Relaxed structures from a DFT study of these cases:
- an O vacancy with added F near the interface of amorphous HfO2 on amorphous SiO2
- an O vacancy near the interface of amorphous HfO2 on amorphous SiO2

They can include metastable forms and reference structures, such as a clean host or a free molecule. Learned potentials proposed many of the starting structures, and made any amorphous part.

A periodic cell (FHf40O149Si35, charge +1), relaxed in HSE06:
225
Lattice="11 0 0 0 11 0 0 0 24.3671" pbc="T T T"
O 7.027 3.699 0.083
Hf 8.045 7.366 0.132
Si 7.984 2.386 0.193
Hf 3.311 10.771 0.225
O 0.793 8.735 0.507
O 1.204 3.276 0.555
O 7.023 1.271 0.945
Hf 4.344 7.615 0.889
O 9.304 2.822 1.074
Hf 10.613 4.636 1.133
O 6.257 8.025 1.219
O 1.627 0.272 1.272
Hf 10.818 10.372 1.305
O 9.04 8.734 1.383
O 8.74 5.842 1.476
Hf 7.267 10.095 1.47
O 3.984 0.9 1.871
O 3.426 9.282 1.876
O 9.042 0.155 1.96
Hf 2.231 2.113 2.06
O 0.672 5.885 2.277
O 4.194 3.393 2.52
O 3.466 6.713 2.467
Hf 5.662 1.966 2.69
O 0.195 1.479 2.936
O 5.832 10.802 2.92
O 7.389 3.024 2.973
O 0.222 9.135 2.953
Hf 9.257 1.892 3.081
O 9.838 4.139 3.215
Hf 7.925 4.972 3.181
Hf 1.662 7.651 3.202
O 7.559 9.167 3.293
O 1.575 3.502 3.404
Hf 9.356 8.313 3.386
Hf 3.723 10.47 3.493
O 6.005 5.519 3.614
Hf 4.025 5.096 3.665
O 2.557 1.027 3.921
O 8.191 0.61 4.349
Hf 0.413 5.012 4.298
O 8.359 6.692 4.301
O 10.943 7.13 4.384
O 2.759 8.772 4.47
O 5.367 1.693 4.628
O 2.218 5.997 4.588
Hf 6.676 10.135 4.827
Hf 1.119 1.996 4.965
O 9.998 2.331 5.167
O 4.684 10.183 5.21
O 3.891 3.901 5.328
O 9.305 9.111 5.29
O 7.669 4.45 5.422
O 6.17 8.209 5.44
O 4.523 6.303 5.555
Hf 6.584 6.261 5.621
O 0.284 0.186 5.669
O 1.271 3.888 5.815
O 10.199 5.322 5.986
Hf 9.2 0.375 6.069
Hf 4.149 8.372 6.116
Hf 9.845 7.323 6.17
Hf 4.447 2.201 6.321
Hf 9.112 3.646 6.54
O 2.424 1.645 6.613
Hf 2.752 5.152 6.568
O 7.308 10.685 6.678
O 8.082 6.801 7.049
O 8.385 1.868 7.158
O 0.431 8.061 7.166
Hf 0.824 10.11 7.207
O 3.168 7.01 7.419
O 2.761 9.68 7.373
O 4.886 0.564 7.528
O 5.902 2.891 7.585
O 9.816 10.326 7.757
O 3.412 3.7 7.945
O 5.087 8.733 7.898
O 0.025 3.064 8.039
O 1.234 5.543 8.035
O 5.817 5.775 8.115
Hf 6.767 1.001 8.205
O 8.854 4.312 8.436
Hf 1.837 2.255 8.489
O 0.88 0.467 8.685
Hf 1.725 7.43 8.752
Hf 7.769 6.015 8.909
Hf 4.029 10.337 8.931
Hf 5.111 4.008 9.234
Hf 10.831 4.644 9.26
Hf 4.931 7.368 9.353
O 3.323 1.27 9.502
O 9.702 6.462 9.518
O 8.425 1.111 9.644
O 0.468 8.951 9.63
O 6.112 10.446 9.566
O 3.22 8.479 9.677
Hf 10.081 10.841 9.721
O 3.813 5.792 9.934
O 6.966 7.572 9.86
O 5.967 2.201 10.042
O 6.903 4.604 10.181
O 1.387 3.571 10.296
O 1.112 6.331 10.497
Hf 7.961 2.885 10.603
O 9.078 9.263 10.67
O 9.822 3.697 10.899
Hf 10.502 7.761 10.861
O 3.991 3.64 11.005
Hf 7.048 9.379 10.962
O 10.825 0.922 11.136
O 3.903 10.579 11.242
O 5.156 8.344 11.307
Hf 4.174 1.668 11.386
Hf 2.608 5.081 11.443
Hf 0.277 2.631 11.898
F 8.96 6.6 12.171
Si 4.176 9.308 12.191
O 7.329 10.868 12.184
O 2.359 1.883 12.35
O 7.83 2.415 12.458
O 0.245 7.868 12.644
O 5.412 1.546 12.895
O 1.003 4.37 12.98
O 3.488 5.894 13.018
O 7.279 8.204 13.048
O 2.912 8.707 12.997
Si 6.97 1.17 13.061
O 5.19 9.751 13.412
Si 8.352 7.122 13.59
Si 1.827 1.425 13.849
O 0.313 1.94 13.78
O 1.907 10.848 13.984
Si 0.07 7.604 14.212
Si 6.12 8.694 14.176
O 9.626 4.159 14.278
O 7.706 5.868 14.305
Si 0.232 4.546 14.441
Si 4.321 6.032 14.386
O 5.346 7.314 14.409
Si 2.317 9.365 14.373
O 9.47 7.842 14.462
O 7.397 0.909 14.593
O 5.087 4.617 14.618
O 0.397 6.128 14.703
O 2.786 2.13 14.912
O 1.02 8.63 14.978
Si 8.412 4.704 15.221
O 7.017 9.39 15.322
O 3.417 9.357 15.548
O 7.212 3.767 15.78
O 0.698 3.869 15.822
O 3.474 6.283 15.757
Si 7.641 10.863 15.773
Si 5.592 3.895 15.987
O 4.925 2.447 16.281
O 9.192 10.925 16.254
Si 3.379 1.995 16.407
O 9.161 5.372 16.471
O 0.292 1.444 16.864
O 3.084 0.519 16.955
O 6.824 0.286 17.086
Si 0.883 2.951 17.134
Si 3.363 9.949 17.052
O 5.063 4.81 17.23
Si 4.202 6.194 17.213
O 2.485 2.932 17.379
Si 9.992 0.672 17.463
O 5.317 7.339 17.45
O 4.772 9.827 17.74
Si 8.941 5.711 18.027
O 2.367 9.066 17.958
O 9.143 1.828 18.248
O 7.621 6.554 18.192
Si 6.168 10.371 18.221
O 3.093 6.478 18.352
O 0.152 3.48 18.484
O 10.196 6.57 18.529
Si 6.447 7.523 18.593
O 7.021 9.037 18.555
O 10.354 10.583 18.603
O 8.716 4.352 18.852
Si 2.603 7.878 19.043
Si 9.691 3.104 19.097
O 5.969 0.261 19.528
O 1.221 7.61 19.76
Si 10.682 7.244 19.904
O 5.915 7.122 20.069
Si 9.891 10.213 20.114
O 3.655 8.377 20.183
O 9.881 8.609 20.25
O 8.418 10.771 20.452
Si 7.016 0.518 20.708
O 9.681 2.844 20.707
O 7.203 2.104 20.815
O 10.48 6.173 21.105
Si 4.729 7.557 21.081
O 10.926 10.912 21.149
Si 8.358 2.854 21.649
O 3.946 6.283 21.688
O 7.823 4.326 22.022
O 6.326 10.981 22.052
O 5.405 8.499 22.237
Si 0.451 0.352 22.6
O 1.02 1.885 22.573
O 1.045 7.521 22.593
O 5.209 4.233 22.662
Si 10.678 6.594 22.656
O 2.608 4.125 22.779
Si 3.888 5.154 22.863
O 1.749 10.301 22.93
Si 6.129 9.727 23.01
O 8.529 2.048 23.061
Si 6.692 4.634 23.149
O 9.437 7.458 23.149
Si 1.981 2.817 23.504
Si 1.604 8.696 23.508
O 6.782 6.164 23.564
O 10.801 5.355 23.696
O 10.462 0.053 23.809
O 3.19 8.636 23.846
O 7.501 9.341 23.78
O 3.095 1.81 24.119
O 3.943 5.943 24.264
O 5.263 10.25 24.297

A periodic cell (FHf40O149Si35, net moment 1 μB), relaxed in HSE06:
225
Lattice="11 0 0 0 11 0 0 0 24.3671" pbc="T T T"
O 7.045 3.635 0.108
Si 8.04 2.339 0.2
Hf 8.05 7.341 0.169
Hf 3.28 10.707 0.276
O 0.818 8.608 0.492
O 1.2 3.273 0.57
O 7.09 1.19 0.911
Hf 4.35 7.566 0.942
O 9.351 2.793 1.08
Hf 10.613 4.646 1.149
O 1.556 0.218 1.336
O 8.739 5.721 1.347
O 6.266 8.019 1.279
Hf 10.808 10.198 1.261
O 9.061 8.663 1.465
Hf 7.353 10.066 1.537
O 3.97 0.829 1.882
O 3.445 9.247 1.889
O 9.155 0.151 1.995
Hf 2.254 2.116 2.075
O 0.6 5.93 2.339
O 4.21 3.286 2.407
O 3.412 6.675 2.483
Hf 5.692 1.895 2.636
O 7.43 2.911 2.923
O 5.874 10.779 2.899
O 0.306 1.716 3.033
Hf 7.84 4.895 3.037
O 0.238 9.078 2.996
Hf 9.33 1.904 3.118
O 9.828 4.154 3.218
Hf 1.665 7.612 3.293
O 1.833 3.688 3.375
O 7.672 9.245 3.389
O 5.894 5.401 3.45
Hf 3.709 10.457 3.519
Hf 3.86 4.929 3.575
Hf 9.407 8.276 3.585
O 2.605 1.066 3.952
O 8.24 6.639 4.041
O 8.29 0.608 4.399
Hf 0.369 5.046 4.358
O 2.77 8.799 4.493
O 5.443 1.686 4.594
O 2.216 6.017 4.638
O 10.95 7.102 4.565
Hf 6.695 10.206 4.858
Hf 1.159 2.054 5.001
O 10.012 2.398 5.209
O 4.704 10.233 5.203
O 3.941 3.919 5.321
O 7.589 4.423 5.259
Hf 6.581 6.318 5.379
O 6.168 8.272 5.358
O 9.337 8.954 5.505
O 0.322 0.232 5.64
O 4.56 6.332 5.615
O 1.301 3.929 5.807
Hf 9.268 0.393 6.139
O 10.139 5.296 6.06
Hf 4.18 8.409 6.149
Hf 4.503 2.206 6.282
Hf 8.947 3.68 6.478
O 2.485 1.676 6.611
Hf 2.826 5.218 6.591
Hf 9.905 7.259 6.586
O 7.383 10.662 6.714
O 7.884 6.655 6.964
Hf 0.983 10.13 7.137
O 8.425 1.865 7.192
O 0.655 8.128 7.214
O 2.925 9.84 7.204
O 4.962 0.607 7.486
O 5.996 2.887 7.54
O 3.214 7.061 7.518
O 9.963 10.349 7.776
O 3.469 3.724 7.93
O 5.124 8.774 7.904
O 0.082 3.001 8.039
O 1.294 5.521 8.003
Hf 6.825 0.968 8.228
O 8.84 4.315 8.406
O 5.662 5.742 8.406
Hf 1.891 2.269 8.503
O 1.093 0.376 8.713
O 9.829 6.723 8.709
Hf 1.72 7.361 8.938
Hf 4.032 10.428 8.893
Hf 7.729 6.037 8.952
Hf 10.803 4.638 9.127
Hf 5.198 3.88 9.186
Hf 4.822 7.424 9.334
O 3.455 1.39 9.502
O 3.137 8.706 9.589
O 6.082 10.473 9.559
O 8.484 1.02 9.653
Hf 10.205 10.712 9.749
O 6.873 7.64 9.787
O 0.404 8.851 9.787
O 6.027 2.135 10.047
O 3.311 6.192 10.044
O 6.952 4.482 10.132
O 1.423 3.546 10.272
O 0.764 6.152 10.492
Hf 8.038 2.813 10.585
O 9.003 9.236 10.633
O 9.874 3.635 10.803
Hf 10.264 7.598 10.83
O 4.039 3.775 10.939
F 8.796 6.134 10.858
Hf 7.002 9.391 10.947
O 10.909 0.891 11.111
O 5.077 8.397 11.286
O 3.91 10.693 11.297
Hf 4.217 1.756 11.409
Hf 2.51 5.075 11.457
Hf 0.296 2.624 11.849
Si 4.143 9.378 12.192
O 7.276 10.876 12.187
O 2.405 1.987 12.362
O 7.923 2.387 12.46
O 0.085 7.81 12.585
O 5.46 1.652 12.916
O 0.945 4.386 12.969
O 3.412 5.888 13.041
O 7.243 8.228 13.01
O 2.869 8.744 12.965
Si 7 1.191 13.064
O 5.148 9.762 13.44
Si 8.413 7.188 13.521
O 0.322 1.938 13.747
Si 1.848 1.483 13.84
O 1.993 10.911 13.978
O 7.713 5.929 14.248
Si 10.986 7.644 14.179
Si 6.1 8.687 14.156
O 9.597 4.171 14.275
Si 2.297 9.399 14.348
Si 0.188 4.588 14.425
Si 4.274 6.042 14.38
O 5.309 7.316 14.396
O 7.41 0.908 14.599
O 5.04 4.625 14.616
O 9.42 7.938 14.551
O 0.345 6.173 14.686
O 2.777 2.198 14.924
O 0.961 8.696 14.88
Si 8.379 4.762 15.178
O 6.989 9.385 15.316
O 3.354 9.333 15.565
O 7.185 3.815 15.746
O 0.681 3.907 15.803
O 3.447 6.299 15.767
Si 7.635 10.844 15.765
Si 5.571 3.917 15.977
O 4.914 2.467 16.303
O 9.185 10.905 16.258
Si 3.364 2.019 16.413
O 9.123 5.409 16.447
O 0.269 1.47 16.832
O 3.062 0.531 16.933
O 6.826 0.276 17.083
Si 0.859 2.978 17.106
Si 3.338 9.959 17.054
O 5.055 4.833 17.227
Si 4.187 6.212 17.211
Si 9.988 0.675 17.446
O 2.457 2.945 17.385
O 5.298 7.362 17.454
O 4.753 9.859 17.74
Si 8.916 5.717 18.007
O 2.365 9.086 17.999
O 9.133 1.821 18.242
O 7.606 6.57 18.203
Si 6.155 10.383 18.225
O 3.088 6.487 18.363
O 0.123 3.499 18.456
O 10.181 6.553 18.524
Si 6.423 7.527 18.603
O 6.988 9.043 18.585
O 10.39 10.598 18.587
O 8.681 4.348 18.817
Si 9.668 3.111 19.075
Si 2.594 7.878 19.066
O 5.982 0.282 19.53
O 1.203 7.592 19.757
Si 10.661 7.233 19.897
O 5.888 7.094 20.068
Si 9.918 10.214 20.091
O 3.636 8.351 20.229
O 9.87 8.61 20.221
O 8.454 10.799 20.419
Si 7.042 0.514 20.706
O 9.678 2.866 20.687
O 7.211 2.101 20.844
O 10.439 6.17 21.101
Si 4.728 7.53 21.11
O 10.967 10.879 21.135
Si 8.377 2.855 21.66
O 3.96 6.249 21.73
O 6.389 10.935 22.045
O 7.834 4.318 22.059
O 5.439 8.47 22.242
O 1.044 7.494 22.545
Si 0.461 0.289 22.608
O 1.012 1.83 22.61
O 5.224 4.194 22.698
Si 10.671 6.574 22.656
O 2.626 4.068 22.795
Si 3.898 5.11 22.899
Si 6.135 9.712 23.029
O 1.762 10.242 22.952
O 8.589 2.041 23.059
Si 6.702 4.601 23.195
O 9.437 7.439 23.174
Si 1.968 2.78 23.536
Si 1.636 8.62 23.496
O 6.767 6.13 23.621
O 10.841 5.342 23.69
O 7.494 9.326 23.835
O 10.447 10.935 23.779
O 3.209 8.553 23.86
O 3.058 1.766 24.18
O 5.207 10.258 24.242
O 3.947 5.885 24.307

A periodic cell (FHf40O149Si35, net moment 1 μB), relaxed in HSE06:
225
Lattice="11 0 0 0 11 0 0 0 24.3671" pbc="T T T"
O 7.056 3.638 0.11
Si 8.044 2.336 0.199
Hf 8.066 7.34 0.163
Hf 3.291 10.71 0.268
O 0.82 8.617 0.475
O 1.218 3.266 0.563
O 7.092 1.19 0.912
Hf 4.364 7.576 0.934
O 9.363 2.788 1.066
Hf 10.632 4.644 1.142
O 1.571 0.223 1.319
O 8.76 5.72 1.331
O 6.284 8.016 1.274
Hf 10.82 10.208 1.251
O 9.073 8.669 1.456
Hf 7.359 10.066 1.529
O 3.985 0.829 1.872
O 3.444 9.245 1.887
O 9.164 0.153 1.986
Hf 2.271 2.115 2.07
O 0.626 5.927 2.324
O 4.225 3.286 2.402
O 3.433 6.679 2.474
Hf 5.707 1.898 2.636
O 7.447 2.913 2.912
O 5.881 10.781 2.897
O 0.325 1.712 3.022
Hf 7.857 4.897 3.019
O 0.261 9.087 2.981
Hf 9.348 1.906 3.107
O 9.846 4.155 3.204
Hf 1.69 7.621 3.283
O 1.849 3.685 3.369
O 5.91 5.409 3.428
O 7.685 9.258 3.382
Hf 3.726 10.456 3.517
Hf 3.881 4.934 3.567
Hf 9.425 8.291 3.565
O 2.623 1.065 3.943
O 8.26 6.651 4.01
Hf 0.395 5.049 4.342
O 8.307 0.619 4.392
O 10.97 7.109 4.539
O 2.793 8.797 4.491
O 5.47 1.691 4.598
O 2.238 6.02 4.628
Hf 6.711 10.222 4.853
Hf 1.184 2.059 4.995
O 10.037 2.4 5.193
O 7.602 4.434 5.234
O 4.719 10.242 5.202
O 3.965 3.925 5.313
O 6.184 8.288 5.347
Hf 6.604 6.337 5.35
O 9.369 8.981 5.481
O 0.352 0.238 5.638
O 4.586 6.34 5.609
O 1.323 3.932 5.799
O 10.155 5.298 6.027
Hf 9.296 0.395 6.128
Hf 4.207 8.414 6.153
Hf 4.532 2.22 6.287
Hf 8.962 3.685 6.444
Hf 9.932 7.271 6.542
O 2.516 1.685 6.604
Hf 2.849 5.223 6.587
O 7.409 10.667 6.711
O 7.908 6.686 6.919
Hf 1.011 10.13 7.133
O 8.451 1.871 7.179
O 0.691 8.132 7.181
O 2.958 9.846 7.197
O 4.991 0.617 7.486
O 6.031 2.9 7.545
O 3.239 7.062 7.518
O 9.992 10.367 7.771
O 3.506 3.732 7.929
O 5.155 8.77 7.916
O 0.108 2.979 8.042
O 1.311 5.523 7.984
Hf 6.859 0.977 8.221
O 8.877 4.337 8.359
O 5.67 5.753 8.428
Hf 1.918 2.268 8.495
O 9.853 6.773 8.64
O 1.143 0.364 8.719
Hf 7.786 6.048 8.908
Hf 1.736 7.365 8.929
Hf 4.049 10.436 8.889
Hf 10.82 4.635 9.113
Hf 5.239 3.898 9.191
Hf 4.846 7.425 9.349
O 3.49 1.405 9.498
O 3.152 8.716 9.583
O 6.105 10.483 9.559
O 8.498 1.018 9.653
Hf 10.236 10.693 9.749
O 6.914 7.605 9.85
O 0.397 8.838 9.75
O 6.055 2.156 10.059
O 7.028 4.51 10.143
O 3.313 6.219 10.067
O 1.441 3.547 10.269
O 0.759 6.134 10.452
Hf 8.054 2.804 10.6
O 9.007 9.236 10.629
Hf 10.206 7.541 10.713
O 9.877 3.662 10.806
O 4.059 3.798 10.934
Hf 7.009 9.398 10.938
O 10.918 0.898 11.098
O 5.085 8.42 11.291
O 3.914 10.711 11.29
Hf 4.224 1.776 11.405
Hf 2.509 5.08 11.454
Hf 0.302 2.632 11.833
F 8.784 6.488 12.238
Si 4.128 9.393 12.183
O 7.271 10.841 12.231
O 2.414 2.015 12.36
O 7.943 2.358 12.471
O 0.056 7.753 12.483
O 5.469 1.657 12.909
O 2.843 8.746 12.927
O 0.913 4.391 12.959
Si 7 1.179 13.076
O 3.398 5.857 13.071
O 7.168 8.186 13.064
O 5.098 9.776 13.462
Si 8.241 7.114 13.625
O 0.317 1.944 13.732
Si 1.846 1.497 13.829
O 2.003 10.925 13.946
Si 10.968 7.617 14.066
Si 6.031 8.701 14.191
O 9.552 4.198 14.283
Si 2.251 9.401 14.302
Si 0.159 4.594 14.416
O 7.61 5.908 14.437
Si 4.244 6.021 14.419
O 5.24 7.33 14.443
O 9.389 7.866 14.425
O 7.383 0.915 14.622
O 5.042 4.62 14.664
O 0.334 6.18 14.664
O 0.883 8.718 14.777
O 2.762 2.205 14.927
Si 8.358 4.711 15.264
O 6.95 9.393 15.334
O 3.273 9.302 15.547
O 7.169 3.757 15.824
O 0.655 3.907 15.79
O 3.408 6.252 15.805
Si 7.616 10.848 15.78
Si 5.55 3.891 16.024
O 4.882 2.443 16.333
O 9.174 10.898 16.252
Si 3.327 2.005 16.421
O 9.156 5.322 16.512
O 0.237 1.476 16.826
O 3.007 0.513 16.922
Si 3.307 9.943 17.028
O 6.843 0.283 17.118
Si 0.826 2.984 17.1
Si 4.15 6.177 17.248
O 5.029 4.805 17.275
Si 9.961 0.68 17.444
O 2.422 2.939 17.388
O 5.248 7.341 17.483
O 4.755 9.868 17.646
Si 8.905 5.707 18.049
O 2.373 9.07 18.006
O 7.583 6.561 18.15
O 9.105 1.834 18.231
Si 6.131 10.371 18.22
O 0.09 3.51 18.449
O 3.05 6.457 18.398
O 10.156 6.573 18.545
Si 6.403 7.505 18.601
O 6.952 9.025 18.584
O 10.362 10.607 18.588
O 8.662 4.361 18.896
Si 9.647 3.107 19.086
Si 2.589 7.869 19.081
O 5.934 0.249 19.539
O 1.191 7.623 19.772
Si 10.652 7.25 19.913
O 5.904 7.067 20.077
Si 9.895 10.224 20.095
O 3.653 8.34 20.223
O 9.853 8.62 20.237
O 8.422 10.795 20.412
Si 7.007 0.505 20.702
O 9.669 2.824 20.692
O 7.187 2.092 20.834
O 10.443 6.173 21.105
Si 4.74 7.517 21.111
O 10.947 10.893 21.13
Si 8.361 2.832 21.655
O 3.964 6.242 21.727
O 7.836 4.302 22.053
O 6.366 10.936 22.052
O 5.449 8.46 22.242
O 1.065 7.486 22.54
Si 0.464 0.295 22.597
O 1.023 1.833 22.598
O 5.233 4.192 22.702
Si 10.691 6.571 22.659
O 2.636 4.069 22.791
Si 3.907 5.109 22.901
O 1.764 10.243 22.931
Si 6.142 9.702 23.032
O 8.569 2.019 23.054
Si 6.713 4.599 23.193
O 9.461 7.441 23.179
Si 1.982 2.776 23.527
Si 1.644 8.626 23.483
O 6.786 6.13 23.608
O 10.861 5.334 23.682
O 7.51 9.324 23.823
O 10.455 10.949 23.774
O 3.216 8.564 23.852
O 3.077 1.761 24.159
O 3.959 5.893 24.303
O 5.225 10.233 24.261

A periodic cell (FHf40O149Si35, charge -1), relaxed in HSE06:
225
Lattice="11 0 0 0 11 0 0 0 24.3671" pbc="T T T"
O 7.05 3.646 0.094
Si 8.045 2.347 0.178
Hf 8.056 7.344 0.165
Hf 3.283 10.707 0.27
O 0.807 8.614 0.467
O 1.215 3.275 0.558
O 7.098 1.191 0.878
Hf 4.354 7.57 0.949
O 9.36 2.795 1.052
Hf 10.624 4.653 1.129
O 1.569 0.219 1.315
O 8.753 5.719 1.316
O 6.272 8.014 1.277
Hf 10.816 10.204 1.257
O 9.07 8.666 1.449
Hf 7.362 10.076 1.528
O 3.982 0.828 1.866
O 3.443 9.245 1.888
O 9.161 0.157 1.972
Hf 2.268 2.119 2.067
O 0.621 5.925 2.312
O 4.209 3.284 2.41
O 3.428 6.683 2.494
Hf 5.695 1.899 2.639
O 7.44 2.902 2.889
O 5.884 10.785 2.891
O 0.322 1.72 2.997
Hf 7.845 4.887 3.01
O 0.248 9.085 2.979
Hf 9.348 1.91 3.096
O 9.839 4.156 3.186
Hf 1.677 7.62 3.298
O 1.843 3.682 3.379
O 5.895 5.388 3.419
O 7.684 9.251 3.369
Hf 3.724 10.457 3.518
Hf 3.864 4.931 3.598
Hf 9.416 8.272 3.572
O 2.622 1.068 3.931
O 8.24 6.639 3.988
Hf 0.377 5.053 4.343
O 8.302 0.616 4.364
O 10.97 7.11 4.529
O 2.758 8.821 4.499
O 5.448 1.694 4.592
O 2.222 6.018 4.638
Hf 6.715 10.199 4.852
Hf 1.186 2.071 4.984
O 10.039 2.411 5.178
O 7.601 4.412 5.201
O 4.724 10.226 5.193
O 3.937 3.912 5.333
Hf 6.585 6.314 5.338
O 6.18 8.266 5.333
O 9.329 8.942 5.481
O 0.347 0.236 5.55
O 4.566 6.323 5.594
O 1.295 3.94 5.806
O 10.136 5.314 6.011
Hf 9.297 0.411 6.101
Hf 4.197 8.397 6.167
Hf 4.519 2.201 6.298
Hf 8.957 3.689 6.441
O 2.495 1.673 6.592
Hf 2.811 5.216 6.621
Hf 9.912 7.266 6.593
O 7.414 10.662 6.693
O 7.867 6.605 6.911
Hf 1.048 10.129 7.036
O 8.437 1.873 7.144
O 0.679 8.145 7.189
O 2.981 9.828 7.203
O 4.981 0.6 7.493
O 3.209 7.053 7.521
O 6.007 2.875 7.551
O 10.043 10.377 7.679
O 3.466 3.701 7.939
O 5.157 8.732 7.897
O 1.268 5.531 8.007
O 0.119 2.994 8.073
Hf 6.861 0.948 8.23
O 8.883 4.316 8.351
O 5.637 5.696 8.409
Hf 1.91 2.259 8.514
O 1.158 0.347 8.637
O 9.794 6.794 8.634
Hf 7.726 5.985 8.897
Hf 4.094 10.404 8.921
Hf 1.697 7.379 8.983
Hf 5.201 3.846 9.216
Hf 10.792 4.644 9.178
Hf 4.833 7.391 9.343
O 3.459 1.341 9.539
O 6.138 10.44 9.541
O 8.518 1.06 9.614
O 3.178 8.696 9.598
O 6.896 7.583 9.705
Hf 10.312 10.727 9.653
O 0.412 8.844 9.816
O 6.024 2.096 10.065
O 6.97 4.436 10.108
O 3.297 6.187 10.056
O 9.002 9.322 10.239
O 1.441 3.537 10.291
O 0.73 6.158 10.474
Hf 8.038 2.759 10.622
F 9.022 5.843 10.664
O 9.895 3.502 10.784
Hf 10.091 7.629 10.819
Hf 7.129 9.296 10.911
O 4.044 3.757 10.962
O 0.008 0.83 11.089
O 5.178 8.32 11.313
O 4.04 10.637 11.348
Hf 4.244 1.714 11.429
Hf 2.477 5.069 11.456
Hf 0.324 2.562 11.853
O 8.291 7.811 12.079
Si 4.286 9.319 12.252
O 7.377 10.708 12.266
O 2.43 1.948 12.374
O 7.967 2.245 12.476
O 0.024 7.752 12.522
O 5.512 1.537 12.903
O 0.917 4.354 12.963
O 2.957 8.725 12.972
Si 7.042 1.054 13.088
O 3.328 5.877 13.072
O 5.293 9.637 13.506
Si 8.057 7.523 13.656
Si 1.868 1.446 13.847
O 0.337 1.882 13.753
O 7.803 5.945 14.037
O 2.032 10.88 13.99
Si 10.895 7.643 14.11
O 9.577 4.104 14.295
Si 2.305 9.352 14.325
Si 0.147 4.584 14.405
Si 4.175 6.013 14.42
Si 6.177 8.573 14.37
O 5.21 7.266 14.496
O 9.366 8.019 14.503
O 4.933 4.587 14.622
O 0.234 6.172 14.648
O 7.379 0.863 14.656
O 0.946 8.653 14.789
O 2.786 2.192 14.922
Si 8.352 4.834 15.076
O 3.322 9.295 15.582
O 6.841 9.445 15.6
O 7.152 3.897 15.678
O 0.684 3.928 15.787
O 3.349 6.242 15.821
Si 7.583 10.877 15.889
Si 5.55 3.932 15.968
O 4.915 2.475 16.329
O 9.158 10.921 16.311
Si 3.362 2.021 16.413
O 9.043 5.522 16.368
O 0.261 1.493 16.837
O 3.031 0.533 16.92
Si 3.323 9.963 17.046
Si 0.858 3.003 17.089
O 6.854 0.394 17.236
O 5.058 4.854 17.23
Si 4.145 6.205 17.234
O 2.454 2.956 17.379
Si 9.985 0.703 17.464
O 5.23 7.388 17.475
O 4.743 9.918 17.727
Si 8.875 5.772 17.938
O 2.368 9.091 18.012
O 7.565 6.611 18.194
O 9.14 1.854 18.257
Si 6.123 10.427 18.28
O 0.126 3.545 18.438
O 3.065 6.475 18.411
O 10.14 6.596 18.488
Si 6.376 7.553 18.606
O 6.936 9.069 18.63
O 10.395 10.628 18.606
O 8.672 4.387 18.735
Si 9.665 3.169 19.045
Si 2.574 7.885 19.078
O 5.906 0.263 19.625
O 1.165 7.621 19.743
Si 10.624 7.255 19.87
O 5.855 7.093 20.07
Si 9.895 10.234 20.094
O 3.604 8.364 20.25
O 9.834 8.628 20.215
O 8.429 10.822 20.414
Si 7.023 0.539 20.737
O 9.664 2.946 20.662
O 7.206 2.128 20.828
O 10.421 6.185 21.074
Si 4.711 7.549 21.117
O 10.943 10.889 21.142
Si 8.369 2.895 21.637
O 3.951 6.272 21.752
O 7.814 4.351 22.043
O 6.418 10.99 22.112
O 5.441 8.51 22.22
O 1.043 7.496 22.525
Si 0.461 0.296 22.606
O 1.017 1.835 22.597
Si 10.669 6.575 22.632
O 5.216 4.206 22.698
O 2.626 4.074 22.784
Si 3.891 5.121 22.907
O 1.761 10.244 22.934
O 8.595 2.074 23.03
Si 6.144 9.725 23.039
Si 6.694 4.62 23.192
O 9.434 7.434 23.158
Si 1.976 2.78 23.524
Si 1.635 8.622 23.479
O 6.75 6.147 23.621
O 10.848 5.339 23.658
O 7.503 9.322 23.83
O 10.449 10.955 23.78
O 3.207 8.553 23.854
O 3.071 1.763 24.154
O 3.934 5.884 24.32
O 5.216 10.239 24.265
